Relaxed structures: R-3m PtCoO2(0001) on Pm-3m LaSn3(100)

10 cells of PtCoO2(0001) on 3 of LaSn3(100), with [10-10] along [010]; the film is strained by +1.9% and −1.9% in the plane and +0.2% along its normal. The learned potential PET-MAD placed the film on the substrate, for up to three pairs of terminations. DFT then relaxed up to 6 Å on each side of the interface, with the rest of the substrate held and the rest of the film rigid, and the same atoms of each slab alone.

The interface (20 Co, 9 La, 40 O, 20 Pt and 27 Sn atoms), relaxed in r2SCAN+rVV10:
116
Lattice="4.7812 0 0 0 14.3435 0 0 0 38.4" pbc="T T F"
La 4.77 0.001 7.265
Sn 2.377 2.389 7.264
La 4.77 4.783 7.265
Sn 2.377 7.17 7.264
La 4.77 9.564 7.265
Sn 2.377 11.951 7.264
Sn 2.391 0.004 9.52
Sn 0.001 2.393 9.523
Sn 2.391 4.785 9.52
Sn 0.001 7.174 9.523
Sn 2.391 9.566 9.52
Sn 0.001 11.956 9.523
La 0 0 11.86
Sn 2.391 2.391 11.86
La 0 4.781 11.86
Sn 2.391 7.172 11.86
La 0 9.562 11.86
Sn 2.391 11.953 11.86
Sn 2.391 0 14.25
Sn 0 2.391 14.25
Sn 2.391 4.781 14.25
Sn 0 7.172 14.25
Sn 2.391 9.562 14.25
Sn 0 11.953 14.25
Sn 2.401 2.404 16.419
Sn 2.4 7.163 16.419
Sn 2.385 11.955 16.492
La 0.021 -0.001 16.61
La 4.752 4.782 16.628
La 0.022 9.568 16.61
Sn 2.544 0.189 19.135
Sn 0.099 2.319 19.122
Sn 0.091 7.258 19.119
Sn 2.545 9.395 19.136
Sn 2.168 4.794 19.161
Sn 4.558 11.966 19.178
Pt 1.108 0.504 21.262
Pt 3.49 1.89 21.253
Pt 1.141 3.377 21.261
Pt 3.543 4.8 21.301
Pt 1.143 6.221 21.261
Pt 3.491 7.709 21.253
Pt 1.109 9.096 21.262
Pt 3.531 10.569 21.268
Pt 1.15 11.972 21.305
Pt 3.532 13.372 21.269
O 1.105 0.491 23.402
O 3.5 1.936 23.406
O 1.129 3.373 23.411
O 3.535 4.801 23.422
O 1.129 6.229 23.411
O 3.501 7.666 23.406
O 1.105 9.11 23.403
O 3.518 10.543 23.415
O 1.142 11.973 23.442
O 3.519 13.402 23.416
Co 2.73 0.499 24.364
Co 0.338 1.933 24.362
Co 2.736 3.365 24.371
Co 0.351 4.801 24.375
Co 2.737 6.237 24.371
Co 0.338 7.669 24.363
Co 2.73 9.102 24.363
Co 0.345 10.538 24.375
Co 2.739 11.973 24.383
Co 0.345 13.407 24.375
O 4.34 0.502 25.337
O 1.95 1.931 25.336
O 4.35 3.364 25.341
O 1.962 4.801 25.343
O 4.35 6.238 25.341
O 1.951 7.671 25.336
O 4.34 9.1 25.337
O 1.958 10.534 25.344
O 4.354 11.973 25.348
O 1.958 13.411 25.344
Pt 4.345 0.499 27.341
Pt 1.954 1.933 27.341
Pt 4.345 3.367 27.341
Pt 1.954 4.802 27.341
Pt 4.345 6.236 27.341
Pt 1.954 7.67 27.341
Pt 4.345 9.105 27.341
Pt 1.954 10.539 27.341
Pt 4.345 11.973 27.341
Pt 1.954 13.408 27.341
O 4.345 0.5 29.312
O 1.954 1.935 29.312
O 4.345 3.369 29.312
O 1.954 4.803 29.312
O 4.345 6.238 29.312
O 1.954 7.672 29.312
O 4.345 9.106 29.312
O 1.954 10.541 29.312
O 4.345 11.975 29.312
O 1.954 13.409 29.312
Co 1.177 0.501 30.311
Co 3.567 1.936 30.311
Co 1.177 3.37 30.311
Co 3.567 4.804 30.311
Co 1.177 6.239 30.311
Co 3.567 7.673 30.311
Co 1.177 9.107 30.311
Co 3.567 10.542 30.311
Co 1.177 11.976 30.311
Co 3.567 13.41 30.311
O 2.783 0.502 31.183
O 0.392 1.936 31.183
O 2.783 3.371 31.183
O 0.392 4.805 31.183
O 2.783 6.239 31.183
O 0.392 7.674 31.183
O 2.783 9.108 31.183
O 0.392 10.542 31.183
O 2.783 11.977 31.183
O 0.392 13.411 31.183

The strained slab of R-3m PtCoO2(0001) alone (20 Co, 40 O and 20 Pt atoms), relaxed in r2SCAN+rVV10:
80
Lattice="4.7812 0 0 0 14.3435 0 0 0 23.04" pbc="T T F"
Pt 1.148 0.503 6.623
Pt 3.539 1.938 6.623
Pt 1.148 3.372 6.623
Pt 3.539 4.806 6.623
Pt 1.148 6.241 6.623
Pt 3.539 7.675 6.623
Pt 1.148 9.109 6.623
Pt 3.539 10.544 6.623
Pt 1.148 11.978 6.623
Pt 3.539 13.412 6.623
O 1.126 0.502 8.662
O 3.517 1.936 8.662
O 1.126 3.37 8.662
O 3.517 4.805 8.662
O 1.126 6.239 8.662
O 3.517 7.673 8.662
O 1.126 9.108 8.662
O 3.517 10.542 8.662
O 1.126 11.976 8.662
O 3.517 13.411 8.662
Co 2.738 0.502 9.628
Co 0.347 1.936 9.628
Co 2.738 3.37 9.628
Co 0.347 4.805 9.628
Co 2.738 6.239 9.628
Co 0.347 7.673 9.628
Co 2.738 9.108 9.628
Co 0.347 10.542 9.628
Co 2.738 11.976 9.628
Co 0.347 13.411 9.628
O 4.349 0.502 10.601
O 1.959 1.936 10.601
O 4.349 3.37 10.601
O 1.959 4.805 10.601
O 4.349 6.239 10.601
O 1.959 7.673 10.601
O 4.349 9.108 10.601
O 1.959 10.542 10.601
O 4.349 11.977 10.601
O 1.959 13.411 10.601
Pt 4.35 0.5 12.605
Pt 1.959 1.934 12.605
Pt 4.35 3.369 12.605
Pt 1.959 4.803 12.605
Pt 4.35 6.237 12.605
Pt 1.959 7.672 12.605
Pt 4.35 9.106 12.605
Pt 1.959 10.54 12.605
Pt 4.35 11.975 12.605
Pt 1.959 13.409 12.605
O 4.35 0.501 14.576
O 1.959 1.936 14.576
O 4.35 3.37 14.576
O 1.959 4.804 14.576
O 4.35 6.239 14.576
O 1.959 7.673 14.576
O 4.35 9.107 14.576
O 1.959 10.542 14.576
O 4.35 11.976 14.576
O 1.959 13.411 14.576
Co 1.182 0.502 15.575
Co 3.572 1.937 15.575
Co 1.182 3.371 15.575
Co 3.572 4.806 15.575
Co 1.182 6.24 15.575
Co 3.572 7.674 15.575
Co 1.182 9.108 15.575
Co 3.572 10.543 15.575
Co 1.182 11.977 15.575
Co 3.572 13.412 15.575
O 2.788 0.503 16.447
O 0.397 1.937 16.447
O 2.788 3.372 16.447
O 0.397 4.806 16.447
O 2.788 6.24 16.447
O 0.397 7.675 16.447
O 2.788 9.109 16.447
O 0.397 10.543 16.447
O 2.788 11.978 16.447
O 0.397 13.412 16.447

The interface (20 Co, 9 La, 40 O, 20 Pt and 27 Sn atoms), relaxed in r2SCAN+rVV10:
116
Lattice="4.7812 0 0 0 14.3435 0 0 0 38.4" pbc="T T F"
Sn 4.775 2.398 7.026
Sn 2.395 4.755 7.02
Sn 4.775 7.18 7.026
Sn 2.395 9.536 7.02
Sn 4.775 11.961 7.026
Sn 2.395 14.317 7.02
Sn 2.393 2.389 9.143
Sn 2.393 7.17 9.143
Sn 2.393 11.951 9.143
La 4.778 0 9.642
La 4.778 4.781 9.642
La 4.778 9.562 9.642
Sn 2.391 0 11.891
Sn 0 2.391 11.891
Sn 2.391 4.781 11.891
Sn 0 7.172 11.891
Sn 2.391 9.562 11.891
Sn 0 11.953 11.891
La 0 0 14.281
Sn 2.391 2.391 14.281
La 0 4.781 14.281
Sn 2.391 7.172 14.281
La 0 9.562 14.281
Sn 2.391 11.953 14.281
Sn 0.007 11.951 16.648
Sn 4.777 2.39 16.682
Sn 2.392 4.769 16.691
Sn 4.776 7.168 16.682
Sn 2.4 9.561 16.678
Sn 2.402 14.327 16.678
La 4.765 4.778 19.088
La 0.023 9.605 19.055
La 0.026 14.29 19.055
Sn 2.504 2.268 19.333
Sn 2.508 7.284 19.335
Sn 2.262 11.945 19.352
Pt 3.479 0.581 21.421
Pt 3.479 8.948 21.423
Pt 1.095 1.919 21.472
Pt 3.542 3.367 21.48
Pt 1.212 4.759 21.459
Pt 3.538 6.16 21.479
Pt 1.092 7.605 21.472
Pt 1.259 10.536 21.452
Pt 3.684 11.938 21.48
Pt 1.257 13.34 21.453
O 3.552 0.454 23.627
O 1.137 1.9 23.626
O 3.55 3.345 23.642
O 3.549 6.18 23.642
O 1.136 7.624 23.625
O 3.552 9.071 23.626
O 1.161 10.488 23.625
O 3.574 11.934 23.615
O 1.162 13.38 23.625
O 1.151 4.762 23.679
Co 0.373 0.458 24.585
Co 2.764 1.891 24.58
Co 0.372 3.332 24.602
Co 2.765 4.762 24.605
Co 0.372 6.193 24.602
Co 2.764 7.634 24.579
Co 0.373 9.067 24.584
Co 2.776 10.499 24.578
Co 0.39 11.934 24.581
Co 2.776 13.37 24.578
O 1.991 0.456 25.554
O 4.371 1.887 25.559
O 1.987 3.32 25.565
O 4.378 4.762 25.573
O 1.987 6.205 25.565
O 4.371 7.638 25.559
O 1.991 9.068 25.554
O 4.385 10.503 25.556
O 1.997 11.934 25.555
O 4.385 13.364 25.556
Pt 1.986 0.46 27.559
Pt 4.377 1.895 27.559
Pt 1.986 3.329 27.559
Pt 4.377 4.763 27.559
Pt 1.986 6.197 27.559
Pt 4.377 7.632 27.559
Pt 1.986 9.066 27.559
Pt 4.377 10.501 27.559
Pt 1.986 11.935 27.559
Pt 4.377 13.369 27.559
O 1.986 0.462 29.53
O 4.377 1.896 29.53
O 1.986 3.33 29.53
O 4.377 4.765 29.53
O 1.986 6.199 29.53
O 4.377 7.633 29.53
O 1.986 9.068 29.53
O 4.377 10.502 29.53
O 1.986 11.937 29.53
O 4.377 13.371 29.53
Co 3.6 0.463 30.529
Co 1.209 1.897 30.529
Co 3.6 3.331 30.529
Co 1.209 4.766 30.529
Co 3.6 6.2 30.529
Co 1.209 7.635 30.529
Co 3.6 9.069 30.529
Co 1.209 10.503 30.529
Co 3.6 11.938 30.529
Co 1.209 13.372 30.529
O 0.424 0.463 31.401
O 2.815 1.898 31.401
O 0.424 3.332 31.401
O 2.815 4.766 31.401
O 0.424 6.201 31.401
O 2.815 7.635 31.401
O 0.424 9.069 31.401
O 2.815 10.504 31.401
O 0.424 11.938 31.401
O 2.815 13.372 31.401

The interface (20 Co, 9 La, 40 O, 20 Pt and 27 Sn atoms), relaxed in r2SCAN+rVV10:
116
Lattice="4.7812 0 0 0 14.3435 0 0 0 38.4" pbc="T T F"
Sn 4.775 2.398 7.037
Sn 2.395 4.755 7.03
Sn 4.775 7.18 7.037
Sn 2.395 9.536 7.03
Sn 4.775 11.961 7.037
Sn 2.395 14.317 7.03
Sn 2.393 2.389 9.154
Sn 2.393 7.17 9.154
Sn 2.393 11.951 9.154
La 4.778 0 9.652
La 4.778 4.781 9.652
La 4.778 9.562 9.652
Sn 2.391 0 11.901
Sn 0 2.391 11.901
Sn 2.391 4.781 11.901
Sn 0 7.172 11.901
Sn 2.391 9.562 11.901
Sn 0 11.953 11.901
La 0 0 14.292
Sn 2.391 2.391 14.292
La 0 4.781 14.292
Sn 2.391 7.172 14.292
La 0 9.562 14.292
Sn 2.391 11.953 14.292
Sn 0.037 7.185 16.717
Sn 2.485 9.563 16.686
Sn 0.04 11.943 16.717
Sn 2.352 0.051 16.769
Sn 2.352 4.73 16.77
Sn 4.731 2.393 16.862
Sn 2.434 7.21 18.59
Sn 2.438 11.921 18.59
Sn 2.292 2.393 18.862
La 0.359 9.569 19.639
La 4.657 5.017 19.696
La 4.656 14.121 19.697
O 1.374 5.254 21.439
O 3.78 6.663 21.414
O 1.32 8.181 21.438
O 3.74 9.571 21.446
O 1.32 10.961 21.438
O 3.779 12.479 21.414
O 1.374 13.888 21.438
O 3.763 0.971 21.455
O 1.359 2.4 21.48
O 3.763 3.827 21.455
Co 2.969 2.399 22.442
Co 2.982 5.269 22.447
Co 0.581 6.707 22.434
Co 2.962 8.127 22.412
Co 2.962 11.015 22.412
Co 0.581 12.435 22.434
Co 2.982 13.873 22.447
Co 0.597 0.982 22.463
Co 0.597 3.817 22.463
Co 0.569 9.571 22.494
O 2.205 0.969 23.412
O 4.589 2.399 23.417
O 2.205 3.83 23.412
O 4.589 5.276 23.406
O 2.196 6.709 23.392
O 4.562 8.116 23.405
O 2.202 9.571 23.399
O 4.562 11.026 23.405
O 2.196 12.433 23.392
O 4.589 13.867 23.406
Pt 2.193 0.967 25.402
Pt 4.585 2.4 25.404
Pt 2.193 3.832 25.402
Pt 4.58 5.274 25.399
Pt 2.189 6.706 25.394
Pt 4.571 8.127 25.399
Pt 2.19 9.571 25.396
Pt 4.571 11.015 25.399
Pt 2.189 12.436 25.394
Pt 4.58 13.869 25.399
O 2.184 0.965 27.39
O 4.574 2.399 27.39
O 2.184 3.834 27.39
O 4.574 5.268 27.39
O 2.184 6.702 27.39
O 4.574 8.137 27.39
O 2.184 9.571 27.39
O 4.574 11.005 27.39
O 2.184 12.44 27.39
O 4.574 13.874 27.39
Co 3.796 0.964 28.353
Co 1.406 2.399 28.353
Co 3.796 3.833 28.353
Co 1.406 5.267 28.353
Co 3.796 6.702 28.353
Co 1.406 8.136 28.353
Co 3.796 9.57 28.353
Co 1.406 11.005 28.353
Co 3.796 12.439 28.353
Co 1.406 13.873 28.353
O 0.625 0.965 29.29
O 3.016 2.399 29.29
O 0.625 3.834 29.29
O 3.016 5.268 29.29
O 0.625 6.702 29.29
O 3.016 8.137 29.29
O 0.625 9.571 29.29
O 3.016 11.005 29.29
O 0.625 12.44 29.29
O 3.016 13.874 29.29
Pt 0.621 0.985 31.395
Pt 3.012 2.42 31.395
Pt 0.621 3.854 31.395
Pt 3.012 5.288 31.395
Pt 0.621 6.723 31.395
Pt 3.012 8.157 31.395
Pt 0.621 9.591 31.395
Pt 3.012 11.026 31.395
Pt 0.621 12.46 31.395
Pt 3.012 13.894 31.395

The strained slab of R-3m PtCoO2(0001) alone (20 Co, 40 O and 20 Pt atoms), relaxed in r2SCAN+rVV10:
80
Lattice="4.7812 0 0 0 14.3435 0 0 0 23.04" pbc="T T F"
O 3.768 0.966 6.57
O 1.377 2.4 6.57
O 3.768 3.835 6.57
O 1.377 5.269 6.57
O 3.768 6.703 6.57
O 1.377 8.138 6.57
O 3.768 9.572 6.57
O 1.377 11.006 6.57
O 3.768 12.441 6.57
O 1.377 13.875 6.57
Co 0.593 0.966 7.454
Co 2.983 2.4 7.454
Co 0.593 3.835 7.454
Co 2.983 5.269 7.454
Co 0.593 6.703 7.454
Co 2.983 8.137 7.454
Co 0.593 9.572 7.454
Co 2.983 11.006 7.454
Co 0.593 12.441 7.454
Co 2.983 13.875 7.454
O 2.206 0.966 8.459
O 4.597 2.4 8.459
O 2.206 3.834 8.459
O 4.597 5.269 8.459
O 2.207 6.703 8.459
O 4.597 8.137 8.459
O 2.206 9.572 8.459
O 4.597 11.006 8.459
O 2.206 12.441 8.459
O 4.597 13.875 8.459
Pt 2.202 0.967 10.438
Pt 4.593 2.401 10.438
Pt 2.202 3.836 10.438
Pt 4.593 5.27 10.438
Pt 2.202 6.704 10.438
Pt 4.593 8.139 10.438
Pt 2.202 9.573 10.438
Pt 4.593 11.007 10.438
Pt 2.202 12.442 10.438
Pt 4.593 13.876 10.438
O 2.199 0.968 12.441
O 4.59 2.403 12.441
O 2.199 3.837 12.441
O 4.59 5.271 12.441
O 2.199 6.706 12.441
O 4.59 8.14 12.441
O 2.199 9.575 12.441
O 4.59 11.009 12.441
O 2.199 12.443 12.441
O 4.59 13.878 12.441
Co 3.812 0.968 13.404
Co 1.421 2.402 13.404
Co 3.812 3.837 13.404
Co 1.421 5.271 13.404
Co 3.812 6.705 13.404
Co 1.421 8.14 13.404
Co 3.812 9.574 13.404
Co 1.421 11.008 13.404
Co 3.812 12.443 13.404
Co 1.421 13.877 13.404
O 0.641 0.968 14.341
O 3.032 2.403 14.341
O 0.641 3.837 14.341
O 3.032 5.272 14.341
O 0.641 6.706 14.341
O 3.032 8.14 14.341
O 0.641 9.575 14.341
O 3.032 11.009 14.341
O 0.641 12.443 14.341
O 3.032 13.878 14.341
Pt 0.637 0.989 16.446
Pt 3.027 2.423 16.446
Pt 0.637 3.858 16.446
Pt 3.027 5.292 16.446
Pt 0.637 6.726 16.446
Pt 3.027 8.161 16.446
Pt 0.637 9.595 16.446
Pt 3.027 11.029 16.446
Pt 0.637 12.464 16.446
Pt 3.027 13.898 16.446
